Relaxed structures from a DFT study of these cases:
- an O vacancy with added H near the interface of amorphous HfO2 on amorphous InGaZn4O7
- an O vacancy near the interface of amorphous HfO2 on amorphous InGaZn4O7

They can include metastable forms and reference structures, such as a clean host or a free molecule. Learned potentials proposed many of the starting structures, and made any amorphous part.

A periodic cell (Ga11HHf40In11O156Zn44, charge +3), relaxed in r2SCAN:
263
Lattice="11 0 0 0 11 0 0 0 26.5684" pbc="T T T"
O 4.415 8.585 0.074
O 2.974 6.428 0.623
O 10.959 7.107 0.566
In 1.488 2.523 0.853
O 6.761 8.954 0.939
O 9.715 9.48 0.916
Zn 7.333 7.098 1.137
Zn 0.114 10.81 1.061
O 1.91 9.997 1.167
O 6.173 5.537 1.313
Zn 2.879 8.363 1.387
Zn 5.879 1.788 1.481
O 1.273 4.478 1.474
O 5.179 10.965 1.515
In 7.977 10.491 1.623
O 10.851 1.57 2.027
Zn 4.416 5.978 1.976
Zn 3.317 0.045 2.109
Zn 10.159 7.896 2.211
O 7.782 1.436 2.294
O 2.614 1.832 2.478
Zn 5.522 9.132 2.537
O 5.356 3.257 2.583
O 8.883 4.114 2.671
Zn 6.908 4.35 2.705
Ga 9.283 2.351 2.775
O 8.408 7.243 2.802
O 4.197 7.798 2.829
Zn 1.444 5.167 3.232
O 3.427 5.416 3.612
O 7.025 9.946 3.605
Zn 0.963 1.826 3.73
O 0.092 6.503 3.663
In 3.708 3.2 3.761
O 10.245 9.164 3.933
O 3.955 10.55 3.978
In 9.03 5.684 4.129
Zn 5.747 0.219 4.401
O 1.694 3.514 4.441
O 9.931 1.861 4.515
Zn 8.188 8.661 4.457
O 7.076 4.855 4.628
Ga 3.599 7.053 4.574
O 2.168 8.347 4.566
Zn 10.111 10.929 4.734
Ga 0.385 7.941 4.795
O 5.002 2.042 5.049
O 1.258 0.291 5.107
Ga 2.721 10.021 5.176
Zn 6.347 3.342 5.484
O 8.253 7.177 5.685
O 5.031 7.381 5.682
Zn 1.029 4.662 5.931
O 10.034 4.935 5.869
Zn 9.54 3.043 6.107
Zn 6.501 6.129 6.074
O 8.884 10.393 6.139
O 2.344 6.075 6.285
O 5.978 10.831 6.402
O 0.077 7.927 6.605
Ga 1.171 1.32 6.669
Zn 5.345 8.966 6.736
Zn 4.659 1.299 6.798
O 7.746 2.401 6.757
O 0.432 2.958 6.94
O 5.354 4.496 6.892
O 3.254 9.477 6.902
Ga 7.66 0.485 6.958
In 9.457 6.541 7.319
O 2.842 1.121 7.441
Zn 3.696 5.276 7.446
Zn 10.159 9.542 7.381
Zn 1.976 7.645 7.568
O 0.149 0.226 7.761
O 7.644 5.486 7.993
O 6.337 8.326 8.344
In 6.6 3.62 8.42
O 5.227 2.004 8.546
Ga 2.634 10.441 8.494
Zn 0.639 3.861 8.717
O 10.685 5.552 8.734
O 7.678 0.244 8.777
O 3.516 6.883 8.833
O 9.393 8.368 8.794
O 2.599 4.126 8.885
O 1.497 9.026 8.945
Zn 3.308 2.338 9.212
Zn 4.62 8.367 9.427
Ga 0.223 0.906 9.48
Zn 5.757 0.5 9.625
In 6.704 6.445 9.572
O 4.184 10.251 9.624
O 10.658 2.586 9.83
In 7.699 9.321 9.817
O 2.026 0.765 9.876
O 5.349 4.87 10.049
In 10.913 8.925 10.337
O 7.369 3.075 10.449
In 3.302 5.498 10.41
Ga 10.216 5.887 10.44
Zn 8.271 1.308 10.474
O 10.081 10.888 10.458
O 6.054 7.987 10.849
O 8.38 6.091 10.893
O 4.022 2.111 11.093
O 0.469 7.07 11.146
O 6.905 10.951 11.141
Zn 5.562 3.322 11.351
In 3.311 0.006 11.547
O 8.932 8.86 11.543
Zn 8.38 4.24 11.666
Zn 10.701 2.619 11.771
O 10.373 4.547 11.758
O 1.553 9.832 12.003
O 2.248 4.644 12.05
O 3.712 6.883 12.102
Zn 2.108 8.013 12.149
Zn 2.648 2.72 12.34
Zn 9.381 10.595 12.333
O 9.07 1.57 12.402
Zn 8.3 7.351 12.524
Ga 5.175 7.949 12.529
O 4.696 9.733 12.609
Zn 0.573 5.664 12.845
O 0.941 1.871 13.025
Zn 6.386 10.739 12.985
O 5.125 4.029 13.159
O 3.599 0.906 13.536
O 6.548 7.084 13.454
O 8.202 4.07 13.634
Zn 3.469 5.194 13.557
O 6.455 1.624 13.721
Zn 0.989 10.827 13.739
O 9.561 6.641 13.849
O 1.407 7.208 13.758
Ga 8.182 2.217 13.915
Zn 6.446 5.113 13.926
O 10.106 9.966 14.022
O 2.956 3.24 14.337
Zn 10.722 8.119 14.384
O 7.079 9.715 14.52
Hf 4.769 2.268 14.63
Zn 4.009 10.224 14.567
O 4.473 8.22 14.771
O 0.093 4.469 14.85
Hf 1.21 2.66 14.972
O 2.087 9.745 15.009
Hf 9.104 5.323 15.33
O 8.942 1.356 15.374
H 0.649 5.034 15.424
O 3.047 5.739 15.416
Hf 2.543 7.714 15.461
O 7.156 5.857 15.619
Hf 6.44 7.849 15.576
Hf 8.731 10.234 15.612
O 0.904 0.908 15.684
O 4.809 0.68 15.985
O 5.089 3.735 16.052
O 0.619 7.622 16.161
O 8.441 8.219 16.159
O 8.215 3.724 16.284
O 10.356 9.786 16.671
O 1.86 3.353 16.79
O 5.295 6.532 17.049
Hf 1.344 10.33 16.986
Hf 3.424 4.672 17.115
O 9.727 5.903 17.117
O 5.799 9.072 17.064
O 2.844 8.785 17.245
O 7.729 0.205 17.449
Hf 8.819 2.11 17.378
Hf 6.601 4.698 17.419
Hf 10.197 7.862 17.543
Hf 5.688 0.036 17.62
O 2.153 0.738 18.106
O 10.4 0.892 18.157
O 10.244 3.433 18.179
O 2.952 6.236 18.334
Hf 4.402 7.888 18.261
O 7.301 2.871 18.428
Hf 0.987 2.287 18.502
O 4.904 4.255 18.516
O 7.658 5.838 18.746
O 0.428 9.312 18.779
O 8.784 8.699 18.872
O 4.664 9.91 18.995
O 5.275 1.466 19.235
O 2.316 3.826 19.213
Hf 9.548 5.124 19.214
O 0.174 6.66 19.163
Hf 9.609 10.499 19.526
O 5.643 7.465 19.849
Hf 4.151 3.307 20.122
Hf 1.791 5.666 20.091
O 8.914 1.201 20.333
Hf 7.69 7.731 20.282
Hf 7.144 2.169 20.438
O 0.653 2.005 20.489
O 8.607 3.762 20.494
Hf 4.432 0.015 20.605
O 2.791 7.576 20.593
Hf 1.227 8.892 20.559
O 10.948 4.645 20.749
O 2.457 10.427 20.675
O 9.003 6.444 20.93
O 10.902 10.428 21.071
O 3.423 1.724 21.207
O 5.844 3.542 21.157
O 3.524 4.967 21.212
O 8.422 9.566 21.207
O 6.309 0.485 21.345
Hf 10.017 2.758 21.525
Hf 4.744 7.423 21.713
Hf 1.626 0.851 21.924
O 4.767 9.488 21.92
O 10.992 7.969 22.035
O 6.776 8.015 22.149
O 1.401 5.911 22.307
Hf 10.196 5.896 22.493
O 7.828 2.517 22.568
O 5.784 5.925 22.641
Hf 6.686 10.045 22.718
O 10.798 1.179 22.907
O 1.712 3.112 22.877
Hf 9.988 9.859 22.912
Hf 6.553 4.117 23.023
O 1.534 9.692 23.011
Hf 2.886 4.588 23.149
O 10.294 3.923 23.171
O 3.586 7.33 23.366
O 8.294 5.492 23.465
Hf 1.546 7.662 23.504
O 8.359 10.918 23.521
O 4.617 3.507 23.641
O 8.884 8.288 23.78
O 2.359 0.936 23.855
Hf 7.147 7.107 24.122
O 5.771 0.612 24.176
Hf 0.506 2.437 24.517
O 10.939 6.717 24.478
O 6.131 8.911 24.489
Hf 7.749 1.474 24.678
O 2.423 5.683 24.803
O 10.781 9.719 24.828
Hf 4.088 1.886 24.871
Zn 9.155 4.137 24.909
O 7.207 3.552 24.956
O 9.542 2.092 25.105
Hf 1.869 10.402 25.146
O 5.636 6.085 25.231
O 2.134 8.365 25.31
Hf 3.931 7.107 25.46
O 2.411 2.941 25.551
O 10.995 4.107 25.711
Hf 9.862 8.113 25.693
O 3.727 0.036 25.768
O 8.192 7.033 25.928
O 0.814 0.922 26.067
Hf 5.593 10.158 26.076
O 7.338 0.328 26.292
Zn 5.938 4.384 26.287
O 5.157 2.578 26.378
Hf 1.098 5.641 26.411

A periodic cell (Ga11HHf40In11O156Zn44, charge +3), relaxed in r2SCAN:
263
Lattice="11 0 0 0 11 0 0 0 26.5684" pbc="T T T"
O 4.406 8.587 0.083
O 2.968 6.429 0.627
O 10.955 7.105 0.565
In 1.488 2.515 0.854
O 6.758 8.952 0.939
O 9.712 9.478 0.914
Zn 7.334 7.097 1.139
Zn 0.116 10.803 1.063
O 1.904 9.991 1.199
O 6.174 5.535 1.315
Zn 2.873 8.358 1.397
Zn 5.88 1.785 1.476
O 1.271 4.47 1.473
O 5.177 10.963 1.521
In 7.975 10.488 1.621
O 10.853 1.564 2.029
Zn 4.417 5.978 1.974
Zn 3.316 0.04 2.117
Zn 10.16 7.894 2.21
O 7.783 1.43 2.3
O 2.618 1.829 2.478
Zn 5.522 9.126 2.538
O 5.365 3.251 2.585
O 8.889 4.108 2.672
Zn 6.915 4.348 2.703
Ga 9.286 2.344 2.777
O 8.411 7.236 2.804
O 4.198 7.791 2.836
Zn 1.45 5.158 3.229
O 3.431 5.407 3.611
O 7.029 9.936 3.606
Zn 0.967 1.819 3.728
O 0.097 6.493 3.665
In 3.715 3.194 3.758
O 10.25 9.153 3.935
O 3.962 10.544 3.984
In 9.039 5.677 4.13
Zn 5.756 0.214 4.398
O 1.701 3.506 4.441
O 9.937 1.851 4.517
Zn 8.193 8.651 4.458
O 7.087 4.848 4.628
Ga 3.601 7.04 4.579
O 2.171 8.338 4.569
Zn 10.117 10.919 4.733
Ga 0.389 7.931 4.796
O 5.011 2.035 5.048
O 1.263 0.279 5.102
Ga 2.726 10.011 5.176
Zn 6.358 3.333 5.478
O 8.264 7.167 5.689
O 5.036 7.369 5.685
Zn 1.039 4.655 5.925
O 10.045 4.926 5.872
Zn 9.549 3.033 6.109
Zn 6.511 6.121 6.071
O 8.891 10.378 6.138
O 2.357 6.069 6.278
O 5.985 10.819 6.401
O 0.087 7.911 6.609
Ga 1.181 1.308 6.663
Zn 5.359 8.954 6.733
Zn 4.668 1.289 6.794
O 7.755 2.388 6.755
O 0.445 2.947 6.937
O 5.368 4.488 6.891
O 3.256 9.462 6.904
Ga 7.668 0.472 6.956
In 9.469 6.525 7.324
O 2.851 1.109 7.434
Zn 3.712 5.274 7.436
Zn 10.165 9.525 7.382
Zn 1.997 7.65 7.559
O 0.153 0.214 7.751
O 7.659 5.473 7.999
O 6.354 8.317 8.342
In 6.61 3.607 8.416
O 5.237 1.992 8.542
Ga 2.643 10.433 8.494
Zn 0.662 3.849 8.708
O 7.687 0.227 8.775
O 10.673 5.515 8.751
O 3.538 6.883 8.823
O 9.409 8.354 8.803
O 2.616 4.126 8.879
O 1.505 9.019 8.949
Zn 3.32 2.334 9.203
Zn 4.642 8.366 9.427
Ga 0.226 0.891 9.467
Zn 5.774 0.486 9.618
In 6.721 6.438 9.572
O 4.193 10.248 9.623
O 10.663 2.577 9.814
In 7.719 9.307 9.824
O 2.03 0.763 9.866
O 5.371 4.863 10.051
In 10.93 8.914 10.35
O 7.373 3.05 10.437
In 3.332 5.501 10.399
Zn 8.282 1.291 10.474
Ga 10.214 5.849 10.456
O 10.084 10.884 10.461
O 6.08 7.983 10.847
O 8.393 6.065 10.909
O 4.024 2.115 11.084
O 0.487 7.039 11.127
O 6.923 10.933 11.142
Zn 5.57 3.312 11.356
In 3.315 0.02 11.541
O 8.962 8.837 11.554
Zn 10.725 2.557 11.741
Zn 8.363 4.213 11.661
O 10.393 4.515 11.826
O 2.276 4.653 12.037
O 1.549 9.837 11.984
O 3.733 6.896 12.088
Zn 2.18 8.064 12.168
Zn 2.657 2.719 12.345
Zn 9.38 10.585 12.341
O 9.075 1.567 12.414
Zn 8.332 7.328 12.548
Ga 5.201 7.954 12.529
O 4.694 9.731 12.595
Zn 0.691 5.747 12.745
O 0.976 1.835 12.995
Zn 6.379 10.745 12.985
O 5.117 4.03 13.155
O 3.617 0.913 13.525
O 6.566 7.088 13.457
O 8.134 4.07 13.605
H 10.378 4.065 13.648
Zn 3.483 5.184 13.572
O 6.438 1.628 13.697
Zn 0.996 10.836 13.731
O 1.43 7.246 13.755
Ga 8.162 2.225 13.915
Zn 6.439 5.118 13.932
O 9.603 6.612 13.869
O 10.105 9.965 14.035
O 2.937 3.25 14.335
Zn 10.726 8.118 14.394
O 7.073 9.716 14.518
Hf 4.76 2.28 14.623
O 10.7 4.071 14.577
Zn 4.031 10.237 14.571
O 4.487 8.232 14.768
Hf 1.18 2.662 14.977
O 2.116 9.762 14.992
O 8.873 1.352 15.388
Hf 9.126 5.335 15.386
O 3.092 5.765 15.41
Hf 2.562 7.723 15.467
O 7.169 5.86 15.618
Hf 6.447 7.852 15.582
Hf 8.723 10.244 15.611
O 0.874 0.898 15.653
O 4.819 0.693 15.983
O 5.067 3.744 16.051
O 0.637 7.744 16.177
O 8.455 8.215 16.156
O 8.192 3.746 16.304
O 10.321 9.837 16.71
O 1.786 3.385 16.773
Hf 1.338 10.322 16.959
Hf 3.386 4.673 17.103
O 9.784 5.922 17.139
O 5.319 6.552 17.053
O 5.809 9.084 17.067
O 2.869 8.805 17.24
Hf 8.79 2.123 17.385
Hf 6.579 4.71 17.42
O 7.721 0.21 17.492
Hf 5.684 0.045 17.628
Hf 10.203 7.893 17.558
O 2.123 0.752 18.072
O 10.37 0.928 18.172
O 10.219 3.449 18.188
O 2.945 6.247 18.316
Hf 4.41 7.897 18.262
O 7.275 2.875 18.44
Hf 0.96 2.297 18.501
O 4.874 4.266 18.506
O 7.662 5.841 18.735
O 0.429 9.335 18.77
O 8.783 8.707 18.881
O 4.667 9.914 19.002
O 5.251 1.475 19.24
O 2.304 3.833 19.196
Hf 9.542 5.138 19.226
O 0.184 6.706 19.2
Hf 9.596 10.52 19.514
O 5.643 7.47 19.854
Hf 4.139 3.304 20.112
Hf 1.79 5.675 20.09
Hf 7.685 7.746 20.294
O 8.903 1.206 20.358
Hf 7.132 2.174 20.447
O 0.643 2.009 20.49
O 8.597 3.771 20.5
Hf 1.208 8.881 20.547
Hf 4.416 0.018 20.608
O 2.79 7.579 20.59
O 10.944 4.652 20.75
O 2.442 10.421 20.664
O 8.992 6.452 20.937
O 10.89 10.424 21.064
O 3.402 1.726 21.203
O 5.828 3.547 21.156
O 3.511 4.965 21.207
O 8.408 9.574 21.213
O 6.293 0.491 21.349
Hf 10.008 2.762 21.526
Hf 4.734 7.431 21.716
Hf 1.612 0.843 21.917
O 4.752 9.494 21.927
O 10.98 7.978 22.043
O 6.764 8.023 22.158
O 1.394 5.921 22.307
Hf 10.188 5.9 22.497
O 7.81 2.523 22.573
O 5.771 5.93 22.642
Hf 6.669 10.053 22.725
O 10.789 1.178 22.907
O 1.698 3.123 22.882
Hf 9.972 9.865 22.907
Hf 6.539 4.123 23.024
O 1.534 9.699 23.01
Hf 2.877 4.595 23.147
O 10.282 3.927 23.172
O 3.575 7.332 23.367
O 8.283 5.497 23.466
Hf 1.536 7.67 23.505
O 8.346 10.923 23.526
O 4.606 3.511 23.644
O 2.356 0.942 23.846
O 8.871 8.293 23.784
Hf 7.137 7.112 24.126
O 5.76 0.614 24.18
Hf 0.497 2.441 24.517
O 10.931 6.718 24.477
O 6.116 8.914 24.496
Hf 7.738 1.48 24.682
O 2.416 5.685 24.806
O 10.775 9.717 24.82
Hf 4.079 1.888 24.871
Zn 9.144 4.141 24.91
O 7.197 3.557 24.959
O 9.532 2.094 25.105
Hf 1.861 10.406 25.129
O 5.626 6.088 25.234
O 2.128 8.372 25.31
Hf 3.922 7.112 25.463
O 2.401 2.94 25.553
O 10.985 4.108 25.71
Hf 9.856 8.114 25.691
O 3.714 0.037 25.772
O 8.187 7.032 25.929
O 0.808 0.917 26.064
Hf 5.581 10.159 26.081
O 7.325 0.335 26.297
Zn 5.929 4.386 26.289
O 5.149 2.579 26.379
Hf 1.092 5.637 26.413

A periodic cell (Ga11HHf40In11O156Zn44, charge +3), relaxed in r2SCAN:
263
Lattice="11 0 0 0 11 0 0 0 26.5684" pbc="T T T"
O 4.42 8.614 0.069
O 2.988 6.445 0.613
O 10.976 7.127 0.558
In 1.486 2.532 0.867
O 6.774 8.969 0.923
O 9.722 9.493 0.905
Zn 0.121 10.822 1.05
Zn 7.338 7.108 1.128
O 1.917 10.015 1.158
O 6.18 5.544 1.31
Zn 2.881 8.379 1.368
Zn 5.873 1.806 1.488
O 1.288 4.493 1.476
O 5.181 10.98 1.516
In 7.985 10.502 1.621
O 10.846 1.577 2.023
Zn 4.411 5.958 1.962
Zn 3.318 0.051 2.118
Zn 10.157 7.894 2.209
O 7.771 1.444 2.296
O 2.605 1.831 2.491
Zn 5.535 9.138 2.512
O 5.327 3.277 2.579
O 8.871 4.113 2.668
Zn 6.896 4.349 2.705
Ga 9.276 2.352 2.776
O 8.404 7.243 2.797
O 4.211 7.801 2.799
Zn 1.431 5.162 3.25
O 3.417 5.426 3.613
O 7.027 9.943 3.598
Zn 0.952 1.816 3.74
O 0.073 6.488 3.664
In 3.693 3.202 3.776
O 10.247 9.147 3.932
O 3.941 10.523 3.977
In 9.01 5.678 4.13
Zn 5.733 0.196 4.402
O 1.679 3.509 4.448
O 9.919 1.841 4.509
Ga 3.631 7.082 4.518
Zn 8.18 8.653 4.463
O 7.057 4.834 4.631
O 2.165 8.32 4.568
Zn 10.101 10.91 4.732
Ga 0.379 7.917 4.801
O 4.978 2.018 5.047
O 1.247 0.273 5.108
Ga 2.707 10.001 5.182
Zn 6.328 3.316 5.481
O 8.231 7.159 5.682
O 5.021 7.364 5.673
O 9.996 4.901 5.867
Zn 0.985 4.62 5.957
Zn 9.506 3.009 6.108
Zn 6.478 6.1 6.082
O 8.862 10.369 6.128
O 2.269 6.017 6.355
O 5.956 10.803 6.397
O 0.043 7.897 6.603
Ga 1.147 1.281 6.684
Zn 5.319 8.943 6.746
Zn 4.625 1.263 6.794
O 7.716 2.367 6.752
O 0.388 2.909 6.947
O 5.321 4.46 6.888
O 3.247 9.464 6.902
Ga 7.635 0.452 6.96
In 9.428 6.503 7.317
Zn 3.654 5.212 7.445
Zn 10.116 9.499 7.378
O 2.813 1.091 7.465
Zn 1.914 7.559 7.606
O 0.148 0.153 7.764
O 7.61 5.45 7.981
O 6.309 8.286 8.345
In 6.565 3.576 8.415
O 5.202 1.956 8.541
Ga 2.611 10.384 8.501
Zn 0.589 3.807 8.738
O 10.667 5.524 8.732
O 7.667 0.198 8.775
O 9.364 8.323 8.796
O 2.557 4.057 8.893
O 3.495 6.826 8.853
O 1.486 8.957 8.962
Zn 3.281 2.277 9.225
Zn 4.585 8.322 9.423
Ga 0.203 0.83 9.483
Zn 5.724 0.466 9.64
In 6.663 6.399 9.563
O 4.16 10.201 9.634
O 10.618 2.498 9.819
In 7.668 9.277 9.822
O 1.999 0.681 9.903
O 5.318 4.816 10.044
In 10.886 8.862 10.342
O 7.334 3.014 10.424
In 3.265 5.432 10.407
Ga 10.172 5.859 10.434
Zn 8.256 1.26 10.471
O 10.075 10.815 10.478
O 6.014 7.935 10.845
O 8.335 6.062 10.889
O 4.01 2.035 11.095
O 6.88 10.908 11.134
O 0.418 7.025 11.178
Zn 5.544 3.264 11.349
Zn 8.308 4.196 11.646
O 10.285 4.433 11.644
O 8.883 8.811 11.555
In 3.267 10.932 11.573
Zn 10.68 2.514 11.776
O 2.203 4.585 12.03
O 1.55 9.708 12.089
O 3.682 6.827 12.151
Zn 2.035 7.863 12.177
Zn 2.632 2.666 12.327
O 9.045 1.497 12.413
Zn 9.36 10.528 12.351
Zn 8.243 7.302 12.536
Ga 5.147 7.92 12.515
O 4.681 9.697 12.618
Zn 0.413 5.34 12.899
O 0.968 1.783 12.999
Zn 6.368 10.717 12.984
O 5.136 4.008 13.135
Zn 3.511 5.153 13.506
O 6.486 7.075 13.489
O 3.598 0.879 13.567
O 8.125 4.037 13.601
O 6.426 1.603 13.695
O 1.285 6.936 13.779
Zn 0.98 10.82 13.78
Ga 8.157 2.198 13.905
O 9.502 6.604 13.859
Zn 6.433 5.08 13.995
O 10.11 9.909 14.044
O 2.95 3.267 14.303
H 1.716 6.316 14.43
Zn 10.645 8.051 14.447
O 7.078 9.707 14.521
Hf 4.755 2.27 14.617
O 10.882 4.204 14.594
Zn 4.033 10.243 14.594
Hf 1.17 2.732 14.949
O 4.463 8.3 14.877
O 2.081 9.747 15.093
Hf 9.223 5.198 15.305
O 2.998 5.847 15.339
O 8.868 1.33 15.388
O 7.213 5.851 15.628
Hf 6.468 7.832 15.592
Hf 8.726 10.235 15.603
O 0.835 0.949 15.666
Hf 2.636 7.869 15.751
O 4.859 0.726 16.019
O 5.077 3.807 15.991
O 0.646 7.703 16.152
O 8.447 8.236 16.179
O 8.204 3.696 16.276
O 10.316 9.816 16.721
O 1.866 3.4 16.77
Hf 3.415 4.726 17.037
O 5.299 6.583 17.026
Hf 1.273 10.47 17.035
O 9.765 5.912 17.089
O 5.843 9.09 17.104
Hf 8.828 2.11 17.387
Hf 6.623 4.72 17.388
O 2.881 8.932 17.41
O 7.775 0.209 17.539
Hf 10.195 7.87 17.536
Hf 5.733 0.058 17.649
O 2.192 0.841 18.109
O 10.492 0.906 18.135
O 10.236 3.449 18.178
O 2.943 6.329 18.214
Hf 4.48 7.935 18.322
O 7.305 2.896 18.419
Hf 1.012 2.376 18.497
O 4.886 4.301 18.459
O 7.674 5.851 18.717
O 0.437 9.352 18.8
O 8.809 8.704 18.881
O 0.181 6.688 19.141
O 4.762 9.939 19.06
O 5.295 1.511 19.249
O 2.325 3.911 19.197
Hf 9.556 5.155 19.19
Hf 9.626 10.523 19.49
O 5.686 7.454 19.872
Hf 4.175 3.367 20.088
Hf 1.8 5.73 20.063
O 8.938 1.248 20.27
Hf 7.722 7.775 20.306
Hf 7.162 2.205 20.428
O 0.675 2.074 20.488
O 8.618 3.802 20.485
O 2.835 7.628 20.539
Hf 4.461 0.08 20.63
Hf 1.264 8.96 20.573
O 10.963 4.691 20.735
O 2.483 10.499 20.661
O 9.018 6.471 20.921
O 5.863 3.595 21.133
O 10.915 10.484 21.06
O 3.439 1.798 21.198
O 3.551 5.033 21.181
O 8.448 9.604 21.206
O 6.335 0.532 21.366
Hf 10.026 2.798 21.513
Hf 4.761 7.467 21.727
Hf 1.643 0.918 21.907
O 4.777 9.531 21.936
O 0.001 8.015 22.026
O 6.789 8.059 22.16
O 1.422 5.966 22.278
Hf 10.218 5.925 22.475
O 7.849 2.553 22.551
O 5.796 5.964 22.652
Hf 6.693 10.087 22.74
O 10.817 1.225 22.898
O 1.744 3.17 22.893
Hf 9.997 9.9 22.893
Hf 6.574 4.152 23.006
O 1.574 9.717 22.979
Hf 2.921 4.651 23.121
O 10.314 3.959 23.158
O 8.309 5.527 23.45
O 3.584 7.341 23.356
Hf 1.544 7.701 23.503
O 8.377 10.96 23.52
O 4.636 3.545 23.637
O 2.368 0.976 23.845
O 8.886 8.333 23.785
Hf 7.162 7.137 24.126
O 5.788 0.632 24.175
Hf 0.526 2.472 24.514
O 10.946 6.743 24.463
O 6.132 8.934 24.494
Hf 7.761 1.507 24.686
O 2.432 5.703 24.796
O 10.813 9.731 24.8
Hf 4.093 1.93 24.871
O 7.224 3.586 24.941
Zn 9.171 4.173 24.894
O 9.557 2.125 25.095
Hf 1.887 10.435 25.132
O 5.649 6.119 25.237
O 2.154 8.398 25.301
Hf 3.941 7.134 25.454
O 2.426 2.955 25.58
O 0.005 4.133 25.705
Hf 9.876 8.139 25.685
O 3.738 0.071 25.758
O 8.212 7.047 25.924
O 0.819 0.94 26.056
Hf 5.6 10.188 26.074
O 7.353 0.35 26.29
Zn 5.958 4.408 26.274
O 5.191 2.596 26.368
Hf 1.114 5.655 26.413
